Relaxed crystal structures

PuOI (P4/nmm), relaxed in r2SCAN+rVV10:
{"group": "P4/nmm", "origin": 2, "cell": {"a": 4.015, "c": 9.219}, "sites": [["Pu", "2c", 0.25, 0.25, 0.1297], ["O", "2a", 0.75, 0.25, 0], ["I", "2c", 0.25, 0.25, 0.6696]]}

ThOI (P4/nmm), relaxed in r2SCAN+rVV10:
{"group": "P4/nmm", "origin": 2, "cell": {"a": 3.968, "c": 9.393}, "sites": [["Th", "2c", 0.25, 0.25, 0.1446], ["O", "2a", 0.75, 0.25, 0], ["I", "2c", 0.25, 0.25, 0.6629]]}

ThIrI (P4/nmm), relaxed in r2SCAN+rVV10:
{"group": "P4/nmm", "origin": 2, "cell": {"a": 4.117, "c": 10.299}, "sites": [["Th", "2c", 0.25, 0.25, 0.183], ["Ir", "2a", 0.75, 0.25, 0], ["I", "2c", 0.25, 0.25, 0.6422]]}

PtThBr (P4/nmm), relaxed in r2SCAN+rVV10:
{"group": "P4/nmm", "origin": 2, "cell": {"a": 3.967, "c": 9.74}, "sites": [["Th", "2c", 0.25, 0.25, 0.2146], ["Pt", "2a", 0.75, 0.25, 0], ["Br", "2c", 0.25, 0.25, 0.6198]]}

RhThI (P4/nmm), relaxed in r2SCAN+rVV10:
{"group": "P4/nmm", "origin": 2, "cell": {"a": 4.1, "c": 10.262}, "sites": [["Th", "2c", 0.25, 0.25, 0.1811], ["Rh", "2a", 0.75, 0.25, 0], ["I", "2c", 0.25, 0.25, 0.643]]}

HfSiCl (P4/nmm), relaxed in r2SCAN+rVV10:
{"group": "P4/nmm", "origin": 2, "cell": {"a": 3.423, "c": 9.546}, "sites": [["Hf", "2c", 0.25, 0.25, 0.2147], ["Si", "2a", 0.75, 0.25, 0], ["Cl", "2c", 0.25, 0.25, 0.6384]]}

YPtBr (P4/nmm), relaxed in r2SCAN+rVV10:
{"group": "P4/nmm", "origin": 2, "cell": {"a": 3.896, "c": 9.191}, "sites": [["Y", "2c", 0.25, 0.25, 0.2196], ["Pt", "2a", 0.75, 0.25, 0], ["Br", "2c", 0.25, 0.25, 0.6256]]}
